Relaxed structures: amorphous Si54B46 oxynitride with 50% N

A learned potential made each cell by melting and quenching, and DFT then relaxed it at 0 K.

A cell of the glass, with its volume free (B19N29O29Si22), relaxed in r2SCAN+rVV10:
99
Lattice="10.3054 0 0 0 10.3054 0 0 0 10.3054" pbc="T T T"
O 5.674 4.978 0.062
Si 10.039 10.272 0.087
O 8.472 0.296 0.245
Si 9.501 5.389 0.247
N 7.834 5.826 0.204
B 7.338 9.848 0.295
N 2.731 5.915 0.398
B 1.51 6.722 0.407
O 5.076 2.402 0.6
Si 5.116 8.73 1.014
Si 5.3 3.87 1.242
N 6.265 10.07 1.184
O 5.833 7.261 1.447
N 1.437 7.738 1.415
B 3.278 5.531 1.68
Si 6.919 5.981 1.697
N 0.386 9.986 1.659
O 3.887 4.322 1.824
O 9.854 5.625 1.817
B 0.318 8.529 1.854
B 6.227 0.78 2.201
N 6.623 4.213 2.214
N 3.841 8.951 2.209
B 0.645 0.84 2.331
O 9.521 8.004 2.378
N 7.33 1.762 2.641
Si 2.584 7.815 2.705
N 0.806 2.022 2.833
B 7.529 3.225 2.785
O 3.222 6.331 2.783
B 9.471 6.648 2.792
N 5.145 0.674 3.102
N 7.831 6.371 3.165
B 4.084 10.008 3.151
B 8.106 0.903 3.496
O 7.705 9.882 3.531
N 8.714 3.649 3.569
Si 9.998 2.552 3.968
O 1.709 8.014 4.111
N 10.045 6.249 4.187
Si 8.722 5.175 4.287
O 3.296 9.983 4.295
O 9.094 1.231 4.376
B 5.392 1.002 4.492
O 4.604 4.668 4.563
O 5.46 6.898 4.622
Si 7.082 6.909 4.694
B 7.165 9.553 4.731
N 4.416 1.857 5.091
B 4.696 5.888 5.174
Si 0.916 6.985 5.164
N 6.16 0.096 5.339
O 0.429 3.215 5.267
N 7.636 8.354 5.37
Si 3.348 0.62 5.615
Si 4.439 3.424 5.605
N 7.693 5.57 5.604
O 1.973 5.853 5.609
O 1.889 1.165 5.997
Si 1.544 2.733 6.337
O 2.957 3.55 6.277
O 4.141 6.073 6.433
O 5.741 3.667 6.528
B 5.561 9.966 6.619
B 2.821 5.742 6.695
N 0.485 7.527 6.912
N 4.17 10.149 6.922
Si 7.896 8.638 7.04
Si 8.078 5.612 7.268
N 9.235 9.821 7.252
B 8.949 0.876 7.464
N 9.655 4.995 7.539
N 6.38 9.282 7.559
N 8.747 2.129 7.714
O 8.081 7.186 7.742
B 6.227 3.56 7.781
N 0.996 2.822 7.913
Si 0.407 8.973 7.866
N 2.22 5.578 7.997
Si 0.59 6.124 8.028
O 1.947 9.5 8.124
Si 9.699 3.407 8.296
N 7.01 4.692 8.305
O 5.927 2.383 8.483
Si 3.48 9.973 8.503
O 4.011 3.898 8.913
B 5.983 9 8.904
N 3.262 1.297 9.127
Si 1.739 2.145 9.288
Si 4.559 2.415 9.35
Si 2.721 4.755 9.428
N 4.656 9.039 9.521
O 10.238 8.969 9.454
B 6.878 5.155 9.671
N 0.413 6.337 9.749
O 7.116 8.804 9.711
O 0.568 1.223 9.885
O 9.528 3.853 9.893
O 1.95 3.488 10.179

A cell of the glass, with its volume free (B19N29O29Si22), relaxed in r2SCAN+rVV10:
99
Lattice="10.4868 0 0 0 10.4868 0 0 0 10.4868" pbc="T T T"
B 6.072 1.512 0.05
B 2.263 5.182 0.134
N 10.266 9.687 0.295
O 3.207 4.282 0.635
O 2.09 8.181 0.582
Si 3.814 0.581 0.679
Si 1.449 9.679 0.679
N 1.125 5.363 0.895
N 9.206 7.053 0.923
N 6.718 0.79 1.225
Si 7.714 2.208 1.238
Si 10.152 5.675 1.322
N 4.501 9.649 1.443
B 7.905 7.131 1.502
N 9.381 1.861 1.583
Si 9.966 0.233 1.662
N 3.444 1.738 1.914
Si 2.955 3.422 1.999
Si 6.12 9.945 2.014
N 7.075 6.11 2.058
N 1.13 0.089 2.164
N 7.179 8.374 2.194
O 7.179 3.271 2.384
N 9.418 4.581 2.38
B 6.22 7.188 2.516
O 9.037 9.832 2.637
N 1.397 2.906 2.686
Si 10.182 2.988 2.716
Si 7.74 4.72 2.829
O 4.934 7.312 2.841
Si 2.087 1.304 2.913
Si 4.238 8.834 2.966
B 8.409 8.744 3.069
O 3.728 4.202 3.214
O 2.801 8.707 3.652
N 5.503 9.77 3.653
O 8.867 7.912 4.044
N 9.748 2.275 4.225
O 7.481 0.266 4.327
O 7.558 5.086 4.398
N 2.518 0.753 4.538
B 3.237 4.509 4.462
O 2.851 5.801 4.73
B 6.184 10.386 4.713
O 0.753 6.759 4.832
O 0.463 9.324 4.841
Si 2.072 9.601 4.826
Si 8.329 1.511 4.879
O 7.217 2.682 5.109
Si 10.143 7.934 5.094
N 2.987 3.538 5.47
B 1.915 6.407 5.502
Si 7.737 4.117 5.699
O 5.686 0.151 5.932
Si 2.892 1.826 5.858
Si 10.218 2.49 5.939
O 2.629 9.094 6.247
N 9.157 1.176 6.336
N 9.397 4.02 6.292
N 1.317 2.315 6.545
B 1.975 3.66 6.516
O 9.55 7.709 6.566
B 5.548 1.145 6.884
N 2.145 6.756 6.933
N 4.152 1.588 7.09
N 6.816 4.546 7.052
B 2.498 8.128 7.223
B 6.202 5.671 7.506
Si 8.241 0.847 7.719
N 6.693 1.641 7.661
N 1.725 4.409 7.675
B 9.161 4.548 7.66
B 9.771 7.105 7.772
O 7.988 9.747 7.863
B 2.16 5.738 8.021
O 9.468 5.818 8.053
N 5.701 6.691 8.086
Si 6.83 3.204 8.548
O 2.728 8.533 8.498
Si 4.167 2.296 8.708
B 1.526 3.274 8.663
O 5.181 3.559 8.704
N 8.582 3.639 8.652
O 5.896 8.998 8.734
O 10.218 7.86 8.839
B 7.232 9.121 8.801
O 9.16 1.307 9.005
B 9.527 2.642 9.04
B 5.376 7.718 8.957
O 2.639 2.627 9.101
O 0.355 2.964 9.274
N 2.475 6.005 9.394
Si 2.959 7.584 9.801
O 7.875 8.567 9.897
N 4.799 1.251 9.968
O 4.552 7.582 10.068
N 6.956 2.592 10.245
Si 9.463 8.33 10.181
O 2.468 0.132 10.36

A cell of the glass, with its volume free (B19N29O29Si22), relaxed in r2SCAN+rVV10:
99
Lattice="10.6243 0 0 0 10.6243 0 0 0 10.6243" pbc="T T T"
O 6.229 0.202 0.124
N 6.451 4.09 0.056
N 0.031 1.705 0.191
O 8.606 10.491 0.242
O 0.504 5.297 0.254
O 6.97 7.697 0.29
O 2.435 9.041 0.426
B 3.603 1.361 0.645
O 4.219 2.576 0.715
Si 5.401 7.618 0.808
O 2.746 5.902 0.907
Si 9.377 1.091 1.05
Si 8.006 3.818 0.996
N 9.179 6.931 1.008
B 1.442 5.841 1.121
B 7.937 7.582 1.267
N 8.042 2.142 1.383
N 4.996 9.197 1.433
B 6.004 10.28 1.376
Si 3.349 9.569 1.666
O 3.32 0.592 1.769
O 5.345 6.543 2.091
O 8.815 4.64 2.21
N 0.864 6.386 2.335
Si 9.746 6.026 2.366
N 6.751 0.097 2.531
O 9.834 0.506 2.49
B 7.407 1.492 2.659
N 7.561 7.907 2.662
O 2.661 8.71 2.917
Si 1.295 7.861 3.082
O 0.022 8.826 3.1
Si 6.249 7.006 3.355
Si 7.073 9.35 3.561
Si 9.909 10.127 3.721
N 7.568 2.129 3.85
N 9.726 6.103 4.1
N 5.735 8.375 4.27
N 6.792 5.715 4.357
B 8.459 2.747 4.638
N 8.459 9.716 4.557
B 0.422 6.002 4.7
O 1.209 7.256 4.705
O 0.264 0.163 4.866
N 9.9 2.533 4.926
O 3.347 5.655 4.98
Si 8.39 5.694 4.999
B 0.252 1.479 5.213
B 6.551 4.585 5.25
N 0.999 4.931 5.422
N 7.958 4.001 5.507
Si 4.568 8.522 5.524
O 4.665 10.147 5.621
O 2.921 8.398 5.792
B 2.382 5.132 5.855
Si 0.24 3.478 5.98
B 1.736 7.804 5.979
B 8.633 9.722 6.014
N 1.294 2.133 6.066
N 5.505 4.407 6.192
Si 4.378 5.692 6.306
O 4.976 7.194 6.47
N 8.766 6.069 6.64
O 8.419 0.233 6.747
O 9.041 8.641 6.731
N 6.134 1.738 6.755
Si 4.916 0.489 6.874
N 0.867 7.535 7.07
Si 8.552 4.433 7.154
N 3.013 5.067 7.157
Si 9.751 7.307 7.287
O 10.012 3.763 7.36
Si 5.919 3.258 7.465
Si 7.166 0.666 7.649
N 3.443 0.906 7.605
Si 2.033 1.831 7.552
O 5.968 10.169 7.789
N 7.289 4.03 8.182
O 2.171 3.205 8.403
B 2.945 4.348 8.421
O 0.926 0.992 8.495
B 1.005 7.079 8.507
O 3.481 9.452 8.734
O 5.014 2.904 8.752
B 3.415 0.172 8.882
N 10.192 6.828 8.88
O 7.669 1.136 9.097
N 2.186 6.971 9.244
B 7.404 4.305 9.588
N 3.678 4.773 9.591
B 0.463 1.361 9.658
Si 3.121 8.257 9.763
O 3.273 0.84 10.044
Si 4.815 3.637 10.221
N 8.701 4.577 10.17
B 3.268 6.078 10.179
N 4.349 7.2 10.227
B 7.493 0.43 10.279
Si 9.74 5.939 10.282

A cell of the glass, with its volume free (B19N29O29Si22), relaxed in r2SCAN+rVV10:
99
Lattice="10.865 0 0 0 10.865 0 0 0 10.865" pbc="T T T"
Si 7.511 6.532 0.042
Si 5.213 0.492 0.125
O 5.911 9.852 0.245
N 3.484 0.254 0.442
Si 5.273 8.36 0.407
B 2.481 1.448 0.497
N 9.174 6.562 0.499
O 8.88 3.884 0.613
Si 10.008 5.057 0.816
O 1.302 6.866 0.759
N 8.52 0.037 0.935
O 6.405 7.319 0.934
N 6.242 1.436 1.164
N 2.732 2.488 1.44
Si 3.507 4.097 1.491
B 7.343 0.583 1.643
O 4.192 8.668 1.588
Si 3.438 10.1 1.873
B 6.101 2.63 2.027
B 9.485 10.771 1.958
N 4.856 3.31 2.308
N 10.827 5.158 2.31
Si 1.354 6.134 2.273
O 2.72 5.224 2.382
O 2.085 9.539 2.588
Si 3.767 1.989 2.734
O 4.095 0.369 2.897
O 7.16 2.826 2.913
N 10.308 10.854 2.92
O 7.357 0.308 3.004
O 10.235 3.201 3.465
B 10.626 4.501 3.581
N 1.191 7.059 3.746
Si 1.719 8.664 3.924
Si 7.272 1.608 4.002
O 2.98 2.359 4.064
B 0.158 10.753 4.119
Si 10.174 2.206 4.732
N 0.48 9.486 4.742
N 0.61 1.116 4.806
O 5.93 1.75 4.95
N 0.007 5.145 4.905
N 8.588 1.629 5.037
B 0.494 6.513 4.975
O 3.019 8.653 4.953
Si 2.197 1.572 5.211
O 3.133 0.306 5.705
N 9.943 3.17 6.139
B 8.619 2.587 6.173
B 10.507 4.489 6.186
Si 3.094 9.622 6.239
O 2.228 2.776 6.312
N 0.266 7.252 6.289
Si 0.216 8.995 6.365
Si 6.105 1.881 6.561
O 6.668 0.408 7.002
N 7.472 2.898 6.961
N 1.651 9.542 7.234
N 9.815 9.728 7.158
O 5.624 7.024 7.303
O 4.237 9.222 7.285
N 4.729 2.279 7.533
N 10.653 5.109 7.493
B 10.832 6.542 7.567
Si 2.995 2.411 7.675
O 6.813 5.048 7.737
B 5.688 5.761 7.817
B 7.617 3.981 7.925
B 1.708 10.724 7.883
B 9.198 10.268 8.129
Si 5.168 8.275 8.219
N 2.038 1.058 8.272
O 4.588 5.295 8.488
O 6.423 9.197 8.523
Si 6.77 10.745 8.517
O 0.107 2.56 8.848
B 5.092 2.013 8.928
Si 10.354 4.046 8.898
N 2.529 3.278 9.049
N 8.586 3.947 9.035
N 10.741 7.206 8.964
O 2.334 6.446 9.186
N 8.395 10.782 9.15
B 1.383 2.147 9.32
N 5.68 0.819 9.385
O 7.864 7.393 9.522
Si 3.829 6.104 9.698
N 4.639 7.661 9.801
B 3.608 3.659 9.882
O 4.734 2.844 9.953
Si 9.439 7.644 9.976
Si 0.981 6.344 10.053
N 0.178 4.851 10.299
B 8.107 4.2 10.364
O 9.622 9.196 10.496
B 8.813 10.309 10.49
O 1.39 1.506 10.577
O 6.989 5.012 10.619
N 3.683 4.81 10.821

A cell of the glass, with its volume free (B19N29O29Si22), relaxed in r2SCAN+rVV10:
99
Lattice="10.5528 0 0 0 10.5528 0 0 0 10.5528" pbc="T T T"
N 4.657 3.057 0.04
Si 9.66 3.847 0.162
N 1.79 9.555 0.589
Si 8.439 9.551 0.567
N 2.121 3.116 0.875
O 0.197 4.826 0.885
Si 1.816 4.816 0.936
B 3.531 2.724 0.959
O 6.827 2.25 1.102
B 5.472 2.459 1.102
Si 4.502 8.381 1.115
N 5.616 7.062 1.156
N 9.508 2.759 1.439
O 8.717 0.243 1.524
N 0.631 7.668 1.49
O 8.036 8.314 1.489
N 3.115 7.491 1.628
Si 8.203 1.749 1.825
Si 0.709 2.504 1.785
B 1.993 8.43 1.759
B 1.603 10.343 1.769
O 0.91 0.935 1.879
N 4.37 2.089 2
O 4.797 9.467 2.313
B 10.358 7.258 2.415
B 8.082 7.435 2.489
N 2.303 5.274 2.572
B 3.273 6.394 2.554
B 5.742 6.692 2.603
N 2.101 9.521 2.873
N 7.038 6.755 3.185
N 9.327 7.023 3.194
N 0.917 3.18 3.337
O 7.88 1.689 3.4
N 4.528 6.461 3.393
B 4.387 1.928 3.456
Si 3.67 9.811 3.465
B 1.792 4.33 3.635
O 3.882 0.764 4.002
B 0.725 2.113 4.321
N 4.905 2.899 4.33
Si 8.243 6.377 4.441
N 10.344 1.032 4.651
Si 8.613 1.125 4.704
Si 4.195 7.131 4.93
N 4.038 8.874 4.923
N 8.578 4.903 4.971
N 2.084 4.438 5.075
O 1.762 2.062 5.205
O 7.964 10.279 5.229
B 5.645 3.346 5.266
O 2.605 6.807 5.255
O 8.196 7.653 5.465
O 8.292 2.205 5.839
B 2.165 3.202 5.81
B 2.43 5.573 5.85
Si 0.399 0.238 6.125
Si 8.103 3.814 6.067
O 6.404 3.844 6.203
O 5.048 6.573 6.233
Si 8.515 9.051 6.162
Si 3.332 9.428 6.341
O 10.12 9.398 6.293
N 2.09 10.507 6.497
N 2.596 2.931 7.165
N 2.874 5.402 7.197
N 0.314 1.34 7.498
Si 2.059 1.354 7.648
N 8.95 3.825 7.56
B 3.267 4.07 7.7
Si 4.452 5.913 7.653
N 7.774 9.01 7.741
N 4.01 9.103 7.802
O 8.644 6.646 7.877
Si 9.542 2.264 8.157
O 5.735 0.488 8.438
O 8.319 1.165 8.37
N 4.537 4.304 8.356
Si 9.279 5.254 8.447
B 7.886 7.688 8.406
O 0.345 5.446 8.617
Si 7.288 10.481 8.605
O 3.061 0.913 8.885
B 4.407 8.272 8.935
Si 4.306 10.414 8.947
N 4.809 6.93 8.956
B 1.232 6.208 9.322
O 1.092 7.579 9.313
O 10.193 2.809 9.557
B 5.094 4.041 9.642
O 7.277 7.395 9.597
O 8.717 4.93 9.976
O 6.117 4.903 10.062
O 2.212 5.63 10.134
N 4.477 9.143 10.109
Si 6.022 6.515 10.157
O 9.706 9.143 10.186
O 7.262 10.045 10.159
Si 0.617 8.545 10.526

A cell of the glass, with its volume free (B18N28O29Si22), relaxed in r2SCAN+rVV10:
97
Lattice="10.4772 0 0 0 10.4772 0 0 0 10.4772" pbc="T T T"
Si 3.409 5.284 0.044
B 3.102 8.161 0.016
N 3.211 6.898 0.164
O 8.843 6.897 0.438
B 7.905 2.576 0.534
Si 9.676 8.259 0.594
N 3.141 1.398 0.665
N 7.231 3.832 0.8
B 7.546 6.815 0.795
N 2.762 4.3 1.296
O 7.898 1.517 1.445
Si 1.013 4.438 1.539
Si 3.515 2.8 1.643
N 8.685 9.521 1.554
B 7.626 0.236 1.651
N 0.357 8.237 1.814
O 5.088 2.929 1.867
N 7.026 7.451 1.983
B 7.326 8.828 2.034
Si 2.656 0.632 2.177
N 6.492 9.986 2.161
Si 6.346 3.889 2.271
N 0.907 0.405 2.408
N 0.349 3.096 2.364
N 0.513 5.819 2.44
B 1.231 7.192 2.438
B 5.812 6.831 2.546
O 3.908 10.137 2.534
Si 10.247 9.589 2.64
B 0.402 1.706 2.845
N 5.69 5.406 2.787
O 4.788 7.634 2.915
O 2.853 2.074 2.971
B 5.211 10.069 2.979
N 2.373 7.473 3.091
O 7.2 3.135 3.452
B 3.598 7.085 3.529
B 0.044 3.201 3.816
Si 10.136 5.687 3.911
B 4.938 5.138 4.044
O 10.281 1.861 4.106
O 8.454 5.485 4.098
O 9.556 9.382 4.103
O 5.486 10.161 4.299
B 6.427 3.093 4.578
O 0.166 4.272 4.608
N 4.018 6.095 4.589
N 5.183 3.893 4.657
N 10.004 6.882 5.22
O 1.236 9.041 5.33
Si 10.178 8.56 5.384
O 3.822 1.543 5.524
N 6.382 2.255 5.707
Si 8.582 5.971 5.686
O 5.659 8.119 5.832
Si 5.198 9.689 5.805
Si 4.73 2.843 5.929
B 3.723 6.312 5.964
O 2.595 7.027 6.272
N 3.574 9.684 6.393
O 1.385 1.282 6.487
Si 2.302 8.579 6.457
Si 2.965 0.817 6.683
B 6.908 1.361 6.658
O 8.87 4.66 6.678
N 6.216 0.077 6.921
N 7.347 6.332 6.857
O 9.575 8.961 6.87
Si 5.882 7.17 7.136
N 4.57 6.039 7.188
N 4.089 3.262 7.361
B 7.777 5.051 7.441
N 7.942 1.814 7.558
O 1.52 8.789 7.879
Si 1.136 1.524 8.1
Si 4.148 4.655 8.14
Si 0.021 9.286 8.198
N 2.735 0.948 8.426
O 5.951 8.249 8.392
B 7.886 2.911 8.518
O 0.876 3.065 8.539
N 7.29 4.239 8.509
Si 6.231 9.857 8.504
N 10.329 0.479 8.6
Si 8.689 0.914 8.814
O 2.503 4.802 9.064
O 7.716 10.115 9.187
B 1.278 4.096 9.314
O 5.121 0.093 9.477
O 10.096 8.536 9.56
N 8.456 2.33 9.741
N 4.811 4.66 9.75
Si 3.549 0.434 9.801
Si 6.509 4.717 9.972
O 2.936 9.433 10.346
O 0.569 4.496 10.413
O 6.672 6.262 10.405
